Relaxed structures: Pnna GeAsSe(001) on I222 Ag2BaSnS4(001)

2 cells of GeAsSe(001) on 2 of Ag2BaSnS4(001), with [010] along [110]; the film is strained by −0.7% and −5.0% in the plane and +2.9% along its normal. The learned potential PET-MAD placed the film on the substrate, for up to three pairs of terminations. DFT then relaxed up to 6 Å on each side of the interface, with the rest of the substrate held and the rest of the film rigid, and the same atoms of each slab alone.

The interface (24 Ag, 32 As, 12 Ba, 32 Ge, 48 S, 32 Se and 12 Sn atoms), relaxed in r2SCAN+rVV10:
192
Lattice="6.8451 7.1502 0 -6.8451 7.1502 0 0 0 60.48" pbc="T T F"
S -4.937 5.763 6.538
S 1.908 5.763 6.538
S -1.927 8.564 6.538
S 4.918 8.564 6.538
Ag -0.009 0.015 6.607
Ag -0.009 7.165 6.607
Sn -3.429 7.159 7.784
Sn 3.416 7.159 7.784
Ba 0.001 3.582 8.047
Ba 0.001 10.732 8.047
S -2.082 5.752 9.242
S 4.763 5.752 9.242
S -4.769 8.562 9.254
S 2.076 8.562 9.254
Ag -0.001 0.006 9.564
Ag -0.001 7.156 9.564
Ag -3.425 3.58 10.374
Ag 3.42 3.58 10.374
S -1.383 2.164 10.6
S 1.377 4.994 10.602
S -1.383 9.314 10.6
S 1.376 12.144 10.602
Sn 0 3.575 11.958
Ba -3.423 7.15 11.958
Ba 3.423 7.15 11.958
Sn 0 10.725 11.958
S 1.39 2.184 13.337
S -1.39 4.966 13.337
S 1.39 9.334 13.337
S -1.39 12.116 13.337
Ag -3.423 3.575 13.481
Ag 3.423 3.575 13.481
Ag 0 0 14.479
Ag 0 7.15 14.479
S -4.813 5.759 14.624
S 2.032 5.759 14.624
S -2.032 8.541 14.624
S 4.813 8.541 14.624
Ba 0 3.575 16.003
Sn -3.423 7.15 16.003
Sn 3.423 7.15 16.003
Ba 0 10.725 16.003
S -2.032 5.759 17.381
S 4.813 5.759 17.381
S -4.813 8.541 17.381
S 2.032 8.541 17.381
Ag 0 0 17.526
Ag 0 7.15 17.526
Ag -3.423 3.575 18.524
Ag 3.423 3.575 18.524
S -1.39 2.184 18.669
S 1.39 4.966 18.669
S -1.39 9.334 18.669
S 1.39 12.116 18.669
Sn 0 3.575 20.047
Ba -3.423 7.15 20.047
Ba 3.423 7.15 20.047
Sn 0 10.725 20.047
S 1.39 2.184 21.426
S -1.39 4.966 21.426
S 1.39 9.334 21.426
S -1.39 12.116 21.426
Ag -3.423 3.575 21.571
Ag 3.423 3.575 21.571
Ag 0 0 22.569
Ag 0 7.15 22.569
S -4.813 5.759 22.713
S 2.032 5.759 22.713
S -2.032 8.541 22.713
S 4.813 8.541 22.713
Ba 0 3.575 24.092
Sn -3.423 7.15 24.092
Sn 3.423 7.15 24.092
Ba 0 10.725 24.092
S -2.041 5.743 25.456
S 4.8 5.744 25.46
S -4.799 8.555 25.463
S 2.043 8.557 25.457
Ag -0.005 7.158 25.666
Ag 0.005 14.291 25.671
Ag 3.421 3.579 26.505
Ag 3.425 10.718 26.569
S -1.365 2.161 26.806
S 1.356 4.987 26.807
S -1.362 9.32 26.811
S 1.375 12.13 26.81
Ba -3.401 7.136 28.039
Ba 3.41 7.158 28.046
Sn -0.001 3.569 28.225
Sn 0.006 10.726 28.236
S 1.52 2.148 29.433
S -1.481 12.182 29.442
Ag 3.435 3.607 29.463
S -1.492 4.967 29.49
S 1.478 9.293 29.486
Ag 3.41 10.704 29.593
Se 0.06 6.624 32.255
Se 3.48 7.538 32.25
Se 0.05 11.138 32.348
Se -3.333 10.125 32.35
As 0.091 0.499 32.483
As 0.023 2.956 32.498
As -3.408 6.489 32.513
As -3.358 4.045 32.56
Ge 1.756 7.098 33.774
Ge -1.642 10.659 33.87
Ge 1.863 3.341 34.004
Ge -1.53 6.926 33.966
Ge 5.087 7.219 33.963
Ge 1.637 10.806 34.048
Ge -1.635 3.493 34.184
Ge -5.095 7.078 34.172
As 2.231 5.311 35.396
As 4.687 5.313 35.439
As -1.161 8.842 35.444
As 1.296 8.841 35.446
Se 4.731 8.864 35.645
Se -1.239 5.282 35.659
Se -4.673 8.836 35.678
Se 1.336 12.489 35.701
Se 0.463 3.474 38.353
Se -2.96 7.05 38.353
Se 6.465 7.109 38.354
Se 3.042 10.684 38.354
As 0.521 7.078 38.591
As 2.984 7.077 38.583
As -2.901 10.653 38.591
As -0.439 10.652 38.583
Ge 0.041 1.716 39.862
Ge -3.381 5.292 39.862
Ge 0.169 5.133 40.033
Ge -3.254 8.709 40.033
Ge 3.342 9.02 40.029
Ge -0.081 12.595 40.029
Ge 3.468 5.295 40.206
Ge 0.046 8.87 40.206
As -1.652 2.271 41.522
As -1.688 4.734 41.516
As -5.074 5.846 41.522
As -5.111 8.309 41.516
Se 1.777 4.808 41.734
Se 5.161 5.777 41.736
Se -1.645 8.383 41.734
Se 1.739 9.352 41.736
Se 0.072 6.596 44.46
Se 3.454 7.564 44.466
Se -3.35 10.171 44.46
Se 0.031 11.139 44.466
As 0.062 0.479 44.678
As 0.032 2.945 44.682
As -3.361 4.054 44.678
As -3.39 6.52 44.682
Ge 1.762 7.071 45.994
Ge -1.661 10.646 45.994
Ge 1.889 3.343 46.165
Ge -1.533 6.918 46.165
Ge 5.058 7.226 46.172
Ge 1.636 10.801 46.172
Ge -1.665 3.498 46.333
Ge -5.088 7.073 46.333
As 2.24 5.285 47.611
As 4.699 5.282 47.614
As -1.183 8.86 47.611
As 1.277 8.857 47.614
Se -1.246 5.256 47.841
Se -4.668 8.831 47.841
Se 4.762 8.892 47.844
Se 1.339 12.467 47.844
Se 0.497 3.471 50.538
Se -2.926 7.046 50.538
Se 6.451 7.109 50.536
Se 3.029 10.684 50.536
As 0.522 7.07 50.794
As 2.989 7.082 50.785
As -2.901 10.645 50.794
As -0.433 10.657 50.785
Ge 0.049 1.714 52.034
Ge -3.373 5.289 52.034
Ge 0.179 5.12 52.223
Ge -3.243 8.695 52.223
Ge 3.339 9.031 52.216
Ge -0.083 12.606 52.216
Ge 3.466 5.292 52.399
Ge 0.044 8.867 52.399
As -1.641 2.268 53.695
As -1.687 4.725 53.698
As -5.064 5.843 53.695
As -5.109 8.3 53.698
Se 1.775 4.832 53.933
Se 5.164 5.744 53.926
Se -1.648 8.407 53.933
Se 1.742 9.319 53.926

The strained slab of Pnna GeAsSe(001) alone (32 As, 32 Ge and 32 Se atoms), relaxed in r2SCAN+rVV10:
96
Lattice="6.8451 7.1502 0 -6.8451 7.1502 0 0 0 35.84" pbc="T T F"
Se 0.043 6.625 7.092
Se 3.467 7.534 7.094
Se -3.379 10.2 7.093
Se 0.045 11.109 7.094
As 0.074 0.492 7.336
As 0.01 2.938 7.333
As -3.348 4.068 7.335
As -3.413 6.513 7.332
Ge 1.754 7.079 8.608
Ge -1.667 10.655 8.607
Ge 1.871 3.352 8.798
Ge -1.552 6.928 8.798
Ge 5.059 7.229 8.802
Ge 1.637 10.805 8.802
Ge -1.668 3.502 8.996
Ge -5.091 7.077 8.996
As 2.234 5.296 10.227
As 4.693 5.284 10.229
As -1.189 8.871 10.227
As 1.27 8.86 10.228
Se -1.233 5.276 10.476
Se -4.655 8.85 10.477
Se 4.742 8.882 10.479
Se 1.319 12.457 10.48
Se 0.463 3.472 13.173
Se -2.959 7.047 13.173
Se 6.465 7.107 13.175
Se 3.043 10.682 13.175
As 0.522 7.076 13.411
As 2.984 7.075 13.403
As -2.901 10.651 13.411
As -0.439 10.65 13.403
Ge 0.042 1.714 14.682
Ge -3.381 5.289 14.682
Ge 3.342 9.018 14.849
Ge -0.08 12.593 14.849
Ge 0.169 5.131 14.853
Ge -3.253 8.706 14.853
Ge 3.469 5.293 15.027
Ge 0.046 8.868 15.027
As -1.651 2.268 16.342
As -1.688 4.731 16.336
As -5.074 5.843 16.342
As -5.11 8.307 16.336
Se 1.778 4.806 16.555
Se 5.162 5.775 16.556
Se -1.645 8.381 16.555
Se 1.739 9.35 16.556
Se 0.073 6.594 19.28
Se 3.454 7.562 19.287
Se -3.35 10.169 19.28
Se 0.031 11.137 19.287
As 0.062 0.477 19.498
As 0.033 2.943 19.502
As -3.361 4.052 19.498
As -3.39 6.518 19.502
Ge 1.762 7.069 20.814
Ge -1.66 10.644 20.814
Ge 1.889 3.341 20.986
Ge -1.533 6.916 20.986
Ge 5.059 7.223 20.992
Ge 1.636 10.798 20.992
Ge -1.665 3.496 21.153
Ge -5.088 7.071 21.153
As 2.24 5.283 22.432
As 4.7 5.279 22.434
As -1.183 8.858 22.432
As 1.277 8.854 22.434
Se -1.245 5.254 22.662
Se -4.668 8.829 22.662
Se 4.762 8.89 22.664
Se 1.34 12.465 22.664
Se 0.497 3.469 25.359
Se -2.925 7.044 25.359
Se 6.452 7.106 25.356
Se 3.029 10.681 25.356
As 0.522 7.068 25.614
As 2.99 7.08 25.605
As -2.901 10.643 25.614
As -0.433 10.655 25.605
Ge 0.05 1.712 26.854
Ge -3.373 5.287 26.854
Ge 0.179 5.118 27.043
Ge -3.243 8.693 27.043
Ge 3.34 9.029 27.036
Ge -0.083 12.604 27.036
Ge 3.467 5.29 27.219
Ge 0.044 8.865 27.219
As -1.641 2.265 28.515
As -1.686 4.723 28.518
As -5.064 5.84 28.515
As -5.109 8.298 28.518
Se 5.165 5.742 28.747
Se 1.742 9.317 28.747
Se 1.775 4.83 28.753
Se -1.648 8.405 28.753
